Relaxed point defects in SiW3Bi2Sr2O16 (P-4)

Each is one defect in a periodic cell, named by the atoms that it adds and removes. Nearby atoms may have rearranged, and its site needn't be the most stable one. Unless it was free, the lattice is the bulk crystal's, which may come from another functional.

F in place of one O atom (Bi8FO63Si4Sr8W12, charge +1), loosely relaxed in r2SCAN+rVV10:
96
Lattice="10.5699 0 0 0 10.5699 0 0 0 11.6544" pbc="T T T"
Sr 2.628 2.615 0.022
Sr 7.964 2.669 0.023
Si 5.245 5.299 0.022
Sr 2.596 7.966 0.018
Si 5.302 10.554 0.07
F 0.951 0.684 0.632
O 4.045 4.574 0.928
O 9.304 4.648 0.897
O 1.183 5.945 0.91
O 9.281 9.861 0.859
O 6.48 0.734 0.98
O 6.372 6.047 0.992
O 4.187 9.8 1.051
O 3.933 1.846 2.007
O 9.325 1.864 1.975
O 1.275 3.312 1.968
O 6.662 3.432 1.981
O 3.842 7.16 1.99
O 9.265 7.188 1.954
O 6.701 8.687 1.968
O 1.316 8.814 1.957
Bi 2.6 5.265 2.504
Bi 7.957 5.31 2.566
Bi 7.917 10.567 2.552
W 5.275 7.932 2.78
W 5.316 2.626 2.873
W 0.021 7.971 2.879
Bi 2.859 10.486 2.897
W 10.568 2.622 3.015
O 9.763 4.004 3.838
O 0.837 6.709 3.836
O 5.997 6.719 3.825
O 4.546 9.233 3.818
O 0.87 1.315 3.894
O 6.102 1.366 3.856
O 4.517 3.848 3.882
O 9.79 9.22 3.86
O 8.828 1.517 4.721
O 1.793 3.814 4.709
O 3.453 1.245 4.8
O 7.203 3.99 4.812
O 8.694 6.677 4.759
O 1.948 9.223 4.795
O 7.211 9.255 4.829
O 3.41 6.664 4.869
W 2.621 2.582 5.725
W 7.989 2.712 5.784
Sr 0.029 5.334 5.806
Sr 5.287 5.288 5.828
W 7.954 7.941 5.799
Sr 10.554 10.552 5.837
Sr 5.377 -0.001 5.911
W 2.67 7.941 5.858
O 6.722 1.922 6.746
O 3.829 3.397 6.727
O 1.386 1.885 6.805
O 1.388 7.183 6.847
O 6.675 7.205 6.805
O 9.238 8.653 6.817
O 9.231 3.456 6.851
O 3.942 8.691 6.862
O 3.928 0.789 7.847
O 9.184 0.797 7.776
O 6.645 4.513 7.796
O 3.904 6.025 7.81
O 9.183 6.064 7.781
O 1.414 9.799 7.767
O 1.332 4.526 7.854
O 6.728 9.885 7.925
W 2.639 0.007 8.789
W 2.645 5.281 8.809
W 7.917 5.281 8.76
W 8.013 0.062 8.893
Bi 0.001 2.72 9
Bi 10.548 7.853 9.044
Bi 5.288 2.619 9.206
Bi 5.296 7.964 9.177
O 1.828 1.339 9.698
O 7.136 1.423 9.724
O 3.375 3.907 9.719
O 8.681 3.916 9.658
O 1.888 6.641 9.706
O 7.141 6.613 9.691
O 3.397 9.232 9.724
O 8.717 9.153 9.692
O 9.658 1.032 10.481
O 0.645 4.03 10.744
O 9.876 6.448 10.674
O 4.547 6.474 10.72
O 0.647 9.31 10.665
O 4.57 1.166 10.797
O 5.968 4.092 10.78
O 6.005 9.375 10.782
Si 10.342 10.451 11.429
Si 10.543 5.267 11.635
Sr 7.932 7.856 11.651

F in place of one O atom (Bi8FO63Si4Sr8W12, charge -1, atomic moments summing to 1.9 μB), loosely relaxed in r2SCAN+rVV10:
96
Lattice="10.5699 0 0 0 10.5699 0 0 0 11.6544" pbc="T T T"
Si 10.515 5.318 0.004
Sr 2.581 7.878 0.019
Sr 2.653 2.678 0.106
Sr 7.916 2.669 0.073
O 6.572 0.641 0.819
O 1.326 0.667 0.843
O 9.215 4.701 0.818
O 3.948 4.672 0.882
O 1.152 5.906 0.945
O 6.361 6.018 0.897
O 9.457 9.885 0.856
O 4.238 9.733 0.968
O 1.319 8.69 1.95
O 6.696 8.653 1.909
O 4.037 1.848 2.02
O 9.24 1.866 2.042
F 1.176 3.32 2.028
O 6.552 3.44 2.034
O 3.821 7.165 1.998
O 9.225 7.204 1.977
Bi 7.959 0.034 2.483
Bi 2.699 0.059 2.542
Bi 7.848 5.281 2.506
Bi 2.678 5.331 2.612
W 5.267 7.979 2.761
W 10.555 7.97 2.9
W 5.294 2.647 3.143
W 10.407 2.556 3.31
O 4.291 4.051 3.822
O 9.579 4.098 3.809
O 5.969 6.747 3.82
O 4.594 9.254 3.792
O 1.048 1.28 3.863
O 6.4 1.349 3.91
O 0.772 6.735 3.918
O 9.816 9.278 3.863
O 3.694 1.489 4.641
O 1.592 3.811 4.627
O 9.08 1.591 4.655
O 6.907 3.873 4.678
O 3.318 6.61 4.828
O 8.662 6.716 4.849
O 1.991 9.24 4.892
O 7.196 9.199 4.975
W 2.631 2.647 5.568
W 7.856 2.644 5.586
Sr 5.24 5.345 5.798
Sr 10.539 5.331 5.805
Sr 0.069 10.539 5.845
Sr 5.288 10.54 5.819
W 2.659 7.907 5.869
W 7.961 7.928 5.947
O 1.516 1.821 6.662
O 6.757 1.803 6.681
O 3.747 3.491 6.653
O 8.927 3.544 6.669
O 4.016 8.588 6.816
O 1.359 7.213 6.895
O 9.288 8.684 6.894
O 6.748 7.063 6.973
O 9.204 0.781 7.793
O 1.318 4.524 7.801
O 6.498 4.459 7.828
O 3.863 6.04 7.766
O 9.212 6.059 7.792
O 6.714 9.797 7.789
O 3.936 0.688 7.89
O 1.461 9.863 7.855
W 7.864 5.263 8.67
W 7.951 0.013 8.79
W 2.617 5.264 8.762
W 2.673 0.007 8.928
Bi 0.024 7.929 9.073
Bi 5.272 7.905 9.124
Bi 5.263 2.631 9.189
Bi 0.007 2.655 9.196
O 8.605 3.939 9.626
O 7.175 1.387 9.681
O 1.908 1.473 9.696
O 3.358 3.887 9.666
O 7.175 6.537 9.716
O 1.869 6.61 9.684
O 3.43 9.12 9.72
O 8.731 9.226 9.684
O 4.533 6.435 10.643
O 0.801 9.476 10.605
O 4.526 1.075 10.717
O 9.903 1.235 10.731
O 9.938 6.561 10.719
O 6.044 9.351 10.653
O 5.872 4.006 10.799
O 0.622 4.075 10.753
Si 0.081 0.023 11.625
Si 5.197 5.278 11.648
Sr 7.977 7.901 11.634
Si 5.336 10.501 11.642

F in place of one O atom (Bi8FO63Si4Sr8W12, atomic moments summing to 0.9 μB), loosely relaxed in r2SCAN+rVV10:
96
Lattice="10.5699 0 0 0 10.5699 0 0 0 11.6544" pbc="T T T"
Si 5.185 5.286 0.002
Si 10.504 5.339 0.007
Si 5.364 10.489 0.007
Sr 2.602 2.647 0.085
Sr 7.971 2.675 0.073
O 9.201 4.734 0.826
O 1.342 0.622 0.855
O 6.6 0.642 0.853
O 3.946 4.644 0.904
O 6.315 6.057 0.929
O 9.473 9.859 0.888
O 1.104 5.981 0.998
O 4.282 9.705 0.986
O 1.352 8.694 1.946
O 6.734 8.665 1.922
O 4.03 1.828 1.97
F 1.174 3.316 2.008
O 6.51 3.422 2.011
O 3.774 7.169 1.984
O 9.161 7.199 1.988
O 9.256 1.887 2.058
Bi 8.011 0.012 2.458
Bi 7.899 5.343 2.547
Bi 2.624 5.36 2.564
Bi 2.619 10.551 2.596
W 5.268 7.962 2.708
W 10.558 7.946 2.85
W 5.266 2.614 3.008
W 10.418 2.59 3.329
O 1.017 1.236 3.836
O 9.627 4.171 3.778
O 5.955 6.711 3.76
O 4.609 9.194 3.793
O 9.849 9.232 3.838
O 6.242 1.401 3.916
O 4.372 3.908 3.888
O 0.758 6.713 3.868
O 1.552 3.733 4.591
O 3.6 1.389 4.659
O 9.079 1.666 4.681
O 7.042 3.94 4.78
O 3.304 6.57 4.823
O 8.641 6.701 4.846
O 1.975 9.219 4.807
O 7.238 9.223 4.947
W 2.588 2.589 5.577
W 7.945 2.713 5.712
Sr 5.242 5.336 5.804
Sr 0.001 5.351 5.819
W 2.655 7.909 5.82
Sr 0.044 10.516 5.835
Sr 5.301 10.535 5.821
W 7.946 7.933 5.937
O 3.709 3.477 6.612
O 1.462 1.805 6.695
O 6.815 1.784 6.7
O 9.059 3.55 6.81
O 1.351 7.233 6.842
O 3.984 8.597 6.796
O 6.661 7.134 6.922
O 9.261 8.689 6.904
O 9.155 6.104 7.748
O 9.235 0.784 7.818
O 6.563 4.461 7.784
O 3.884 6.021 7.795
O 1.436 9.818 7.805
O 6.707 9.798 7.795
O 3.937 0.71 7.859
O 1.328 4.557 7.853
W 7.881 5.263 8.678
W 2.651 0.005 8.849
W 7.954 0.016 8.785
W 2.638 5.274 8.814
Bi 5.276 7.904 9.086
Bi 0.021 7.95 9.066
Bi 0.014 2.675 9.181
Bi 5.261 2.6 9.259
O 1.911 1.441 9.68
O 7.2 1.386 9.7
O 3.356 3.868 9.7
O 8.645 3.961 9.652
O 1.877 6.649 9.691
O 7.138 6.55 9.684
O 3.434 9.184 9.704
O 8.732 9.242 9.697
O 4.504 6.411 10.629
O 6.051 9.361 10.646
O 0.775 9.465 10.601
O 9.929 6.569 10.712
O 4.578 1.121 10.791
O 9.93 1.255 10.769
O 5.895 4.017 10.832
O 0.64 4.103 10.785
Si 0.083 0.019 11.626
Sr 2.609 7.936 11.64
Sr 7.948 7.884 11.605

F in place of one O atom (Bi8FO63Si4Sr8W12, charge +1), loosely relaxed in HSE06:
96
Lattice="10.5699 0 0 0 10.5699 0 0 0 11.6544" pbc="T T T"
Sr 2.634 2.621 0.017
Sr 7.957 2.674 0.024
Si 5.249 5.301 0.025
Sr 2.595 7.967 0.02
Si 5.297 10.552 0.072
F 0.949 0.68 0.633
O 4.045 4.585 0.925
O 9.303 4.653 0.892
O 1.186 5.936 0.904
O 9.276 9.87 0.857
O 6.484 0.722 0.973
O 6.382 6.038 0.99
O 4.176 9.812 1.049
O 3.938 1.842 2.006
O 9.325 1.861 1.973
O 1.27 3.307 1.964
O 6.661 3.432 1.98
O 3.847 7.159 1.987
O 9.272 7.188 1.951
O 6.694 8.684 1.963
O 1.32 8.815 1.96
Bi 2.599 5.266 2.476
Bi 7.963 5.304 2.545
Bi 7.91 10.561 2.529
W 5.273 7.934 2.772
W 5.318 2.625 2.864
W 0.026 7.971 2.872
Bi 2.878 10.481 2.905
W 10.563 2.624 3.008
O 6.098 1.372 3.841
O 9.77 4 3.823
O 0.834 6.714 3.824
O 5.986 6.726 3.814
O 4.554 9.228 3.805
O 9.8 9.214 3.846
O 0.86 1.316 3.871
O 4.531 3.845 3.867
O 8.824 1.517 4.726
O 1.801 3.808 4.715
O 3.449 1.246 4.802
O 7.205 3.986 4.819
O 8.692 6.682 4.764
O 1.955 9.221 4.8
O 7.212 9.248 4.839
O 3.413 6.67 4.878
W 2.622 2.579 5.72
W 7.989 2.709 5.78
Sr 0.026 5.332 5.802
Sr 5.288 5.286 5.831
W 7.955 7.94 5.798
Sr 10.553 10.553 5.835
Sr 5.378 0.002 5.91
W 2.671 7.943 5.857
O 6.729 1.92 6.736
O 3.825 3.394 6.716
O 1.393 1.883 6.793
O 9.223 3.454 6.841
O 1.392 7.187 6.837
O 6.681 7.205 6.797
O 9.235 8.652 6.808
O 3.939 8.689 6.854
O 9.179 0.789 7.791
O 6.65 4.522 7.81
O 3.896 6.012 7.823
O 9.177 6.059 7.796
O 1.418 9.808 7.78
O 3.92 0.783 7.857
O 1.335 4.531 7.863
O 6.734 9.892 7.934
W 2.638 0.009 8.796
W 2.64 5.278 8.816
W 7.917 5.282 8.769
W 8.012 0.062 8.898
Bi 10.568 2.723 9.017
Bi 10.544 7.854 9.067
Bi 5.289 2.617 9.237
Bi 5.289 7.961 9.202
O 1.826 1.336 9.701
O 7.137 1.42 9.728
O 3.374 3.912 9.721
O 8.682 3.921 9.661
O 1.886 6.636 9.709
O 7.14 6.611 9.694
O 3.395 9.238 9.727
O 8.716 9.159 9.694
O 9.665 1.043 10.491
O 0.633 4.024 10.75
O 4.559 6.482 10.731
O 9.884 6.452 10.681
O 0.638 9.309 10.672
O 4.576 1.169 10.802
O 5.96 4.092 10.784
O 5.993 9.372 10.784
Si 10.338 10.453 11.43
Si 10.542 5.266 11.635
Sr 7.934 7.859 11.649

F in place of one O atom (Bi8FO63Si4Sr8W12, atomic moments summing to 0.9 μB), loosely relaxed in HSE06:
96
Lattice="10.5699 0 0 0 10.5699 0 0 0 11.6544" pbc="T T T"
Si 5.222 5.313 0.034
Sr 7.915 7.836 0.02
Sr 2.611 7.978 0.036
Sr 2.601 2.604 0.063
Sr 7.981 2.687 0.062
Si 5.304 10.561 0.062
F 0.963 0.674 0.629
O 9.259 4.695 0.844
O 9.291 9.856 0.844
O 6.503 0.732 0.949
O 4.001 4.582 0.899
O 1.16 5.95 0.886
O 6.338 6.052 0.981
O 4.154 9.843 0.986
O 6.667 8.677 1.945
O 3.975 1.835 2.019
O 9.285 1.841 2.004
O 1.301 3.336 1.998
O 6.629 3.458 1.991
O 3.86 7.169 1.98
O 9.282 7.191 1.965
O 1.323 8.822 1.967
Bi 7.97 0.066 2.501
Bi 2.523 5.185 2.457
Bi 8.034 5.282 2.607
W 5.285 7.906 2.783
W 5.321 2.634 2.898
W 0.031 7.978 2.883
Bi 2.836 10.49 2.934
W 0.002 2.603 3.121
O 9.702 4.109 3.742
O 0.962 1.184 3.795
O 0.828 6.726 3.846
O 6.006 6.708 3.844
O 4.571 9.208 3.815
O 6.149 1.399 3.868
O 4.488 3.83 3.901
O 9.807 9.213 3.863
O 8.94 1.582 4.679
O 1.696 3.725 4.682
O 3.486 1.23 4.817
O 7.179 3.995 4.814
O 8.691 6.681 4.794
O 1.967 9.211 4.82
O 3.398 6.652 4.919
O 7.24 9.249 4.905
W 2.605 2.553 5.694
W 8.011 2.72 5.734
Sr 0.022 5.324 5.782
Sr 5.281 5.295 5.827
W 7.964 7.931 5.846
Sr 10.566 10.548 5.817
W 2.672 7.934 5.884
Sr 5.385 10.55 5.896
O 6.787 1.883 6.688
O 3.772 3.419 6.682
O 1.405 1.847 6.79
O 9.211 3.466 6.822
O 6.683 7.196 6.844
O 9.259 8.645 6.839
O 1.384 7.181 6.857
O 3.949 8.674 6.877
O 3.92 0.78 7.847
O 9.188 0.767 7.804
O 6.647 4.521 7.808
O 3.888 5.996 7.831
O 9.17 6.056 7.783
O 1.429 9.801 7.773
O 1.321 4.534 7.872
O 6.735 9.894 7.933
W 2.641 0.014 8.791
W 2.629 5.275 8.828
W 7.912 5.286 8.765
W 8.004 0.061 8.908
Bi 10.563 2.718 9.037
Bi 10.545 7.865 9.063
Bi 5.29 7.961 9.201
Bi 5.288 2.636 9.276
O 1.828 1.344 9.695
O 7.151 1.442 9.725
O 3.347 3.899 9.731
O 8.673 3.919 9.653
O 1.88 6.642 9.714
O 7.136 6.612 9.695
O 3.4 9.247 9.723
O 8.713 9.163 9.709
O 9.677 1.056 10.498
O 9.874 6.454 10.646
O 0.62 4.028 10.741
O 4.53 6.473 10.703
O 0.65 9.323 10.656
O 4.586 1.193 10.793
O 5.946 4.099 10.791
O 6.017 9.4 10.752
Si 10.349 10.459 11.429
Si 10.522 5.274 11.62
